Relaxed structures: CuZn(110) on HfO2(210) (polar orthorhombic hafnia structure)

The metal film is strained to fit the substrate, and the learned potential PET-MAD placed it. DFT then relaxed the substrate's upper half and the film's two nearest planes, with the rest of the film rigid.

The substrate's slab alone (32 Hf and 64 O atoms), relaxed in r2SCAN+rVV10:
96
Lattice="0 -10.0897 0 11.3171 -5.0449 0 0 0 27.7553" pbc="T T F"
O 10.199 -14.251 5.507
O 10.199 -9.206 5.507
O 4.4 -8.933 5.5
O 4.4 -3.888 5.5
Hf 5.941 -9.956 6.146
Hf 5.941 -4.911 6.146
O 7.528 -8.741 6.277
Hf 0.212 -8.022 6.302
O 7.528 -3.696 6.277
Hf 0.212 -2.978 6.302
O 7.642 -11.219 6.505
O 1.828 -9.152 6.467
O 7.642 -6.174 6.505
O 1.828 -4.107 6.467
O 1.839 -6.641 6.583
O 1.839 -1.596 6.583
O 5.185 -11.697 6.861
Hf 3.475 -7.803 6.874
O 5.185 -6.652 6.861
Hf 3.475 -2.758 6.874
Hf 9.126 -9.978 7.008
Hf 9.126 -4.933 7.008
O 10.366 -11.705 7.223
O 10.366 -6.66 7.223
Hf 7.016 -12.53 7.928
Hf 7.016 -7.485 7.928
O 11.048 -14.156 8.012
O 5.681 -9.193 7.959
O 11.048 -9.111 8.012
O 5.681 -4.148 7.959
Hf 1.586 -10.247 8.193
Hf 1.586 -5.202 8.193
O 3.173 -8.876 8.583
O 3.173 -3.831 8.583
O 8.513 -13.867 8.686
O 8.513 -8.822 8.686
O 3.252 -11.385 8.79
O 3.252 -6.34 8.79
O 8.553 -11.365 8.994
O 8.553 -6.32 8.994
Hf 10.24 -12.608 9.221
Hf 10.24 -7.563 9.221
O 0.805 -6.847 9.257
O 0.805 -1.802 9.257
O 5.848 -11.919 9.529
Hf 4.739 -10.086 9.523
O 5.848 -6.874 9.529
Hf 4.739 -5.041 9.523
O 1.339 -9.371 10.227
O 1.339 -4.326 10.227
Hf 2.493 -7.629 10.269
Hf 2.493 -2.584 10.269
Hf 8.379 -10.014 10.544
O 6.462 -9.358 10.54
Hf 8.379 -4.969 10.544
O 6.462 -4.313 10.54
O 10.041 -13.845 10.828
O 10.041 -8.8 10.828
O 4.003 -8.882 11.026
O 4.003 -3.837 11.026
O 10.063 -11.302 11.115
O 10.063 -6.257 11.115
O 4.078 -11.418 11.227
O 4.078 -6.373 11.227
Hf 5.686 -7.708 11.606
Hf 5.686 -2.663 11.606
O 7.538 -11.589 11.771
O 1.571 -6.665 11.828
O 7.538 -6.544 11.771
O 1.571 -1.62 11.828
Hf 0.246 -9.994 11.896
Hf 0.246 -4.949 11.896
O 8.203 -9.124 12.557
O 8.203 -4.079 12.557
Hf 9.445 -12.461 12.795
Hf 9.445 -7.416 12.795
Hf 3.793 -10.324 12.918
O 2.067 -9.167 12.906
Hf 3.793 -5.279 12.918
O 2.067 -4.122 12.906
O 5.417 -9.144 13.217
O 5.417 -4.099 13.217
O 10.926 -13.717 13.306
O 5.443 -11.655 13.33
O 10.926 -8.672 13.306
O 5.443 -6.61 13.33
O 11.06 -11.24 13.53
Hf 7.051 -10.507 13.467
O 11.06 -6.195 13.53
Hf 7.051 -5.462 13.467
Hf 1.321 -7.423 13.642
Hf 1.321 -2.378 13.642
O 8.384 -11.674 14.286
O 8.384 -6.629 14.286
O 2.856 -6.399 14.293
O 2.856 -1.354 14.293

The strained film alone (36 Cu and 36 Zn atoms), relaxed in r2SCAN+rVV10:
72
Lattice="0 -10.0897 0 11.3171 -5.0449 0 0 0 27.7553" pbc="T T F"
Zn 8.082 -11.712 16.69
Zn 4.31 -10.031 16.69
Zn 9.34 -8.909 16.69
Zn 0.537 -8.349 16.69
Zn 5.567 -7.228 16.69
Zn 10.597 -6.107 16.69
Zn 1.795 -5.546 16.69
Zn 6.825 -4.425 16.69
Zn 3.052 -2.744 16.69
Cu 9.34 -13.954 16.835
Cu 5.567 -12.273 16.835
Cu 10.597 -11.152 16.835
Cu 1.795 -10.591 16.835
Cu 6.825 -9.47 16.835
Cu 3.052 -7.788 16.835
Cu 8.082 -6.667 16.835
Cu 4.31 -4.986 16.835
Cu 0.538 -3.304 16.835
Cu 11.226 -14.795 18.723
Cu 7.453 -13.113 18.723
Cu 3.681 -11.432 18.723
Cu 8.711 -10.311 18.723
Cu 4.938 -8.629 18.723
Cu 9.968 -7.508 18.723
Cu 1.166 -6.947 18.723
Cu 6.196 -5.826 18.723
Cu 2.423 -4.145 18.723
Zn 9.968 -12.553 18.753
Zn 6.196 -10.871 18.753
Zn 11.226 -9.75 18.753
Zn 2.424 -9.19 18.753
Zn 7.453 -8.069 18.753
Zn 3.681 -6.387 18.753
Zn 8.711 -5.266 18.753
Zn 4.939 -3.584 18.753
Zn 1.166 -1.903 18.753
Cu 9.34 -13.954 20.705
Cu 5.568 -12.272 20.705
Zn 8.083 -11.711 20.705
Cu 10.598 -11.151 20.705
Cu 1.796 -10.591 20.705
Zn 4.311 -10.03 20.705
Cu 6.825 -9.469 20.705
Zn 9.341 -8.909 20.705
Zn 0.538 -8.348 20.705
Cu 3.053 -7.788 20.705
Zn 5.568 -7.227 20.705
Cu 8.083 -6.667 20.705
Zn 10.598 -6.106 20.705
Zn 1.796 -5.546 20.705
Cu 4.311 -4.985 20.705
Zn 6.826 -4.424 20.705
Cu 0.538 -3.304 20.705
Zn 3.053 -2.743 20.705
Cu 11.227 -14.795 22.76
Cu 7.454 -13.113 22.76
Zn 9.969 -12.552 22.76
Cu 3.682 -11.431 22.76
Zn 6.197 -10.871 22.76
Cu 8.712 -10.31 22.76
Zn 11.227 -9.75 22.76
Zn 2.425 -9.189 22.76
Cu 4.939 -8.629 22.76
Zn 7.454 -8.068 22.76
Cu 9.969 -7.508 22.76
Cu 1.167 -6.947 22.76
Zn 3.682 -6.386 22.76
Cu 6.197 -5.826 22.76
Zn 8.712 -5.265 22.76
Cu 2.425 -4.144 22.76
Zn 4.939 -3.584 22.76
Zn 1.167 -1.902 22.76
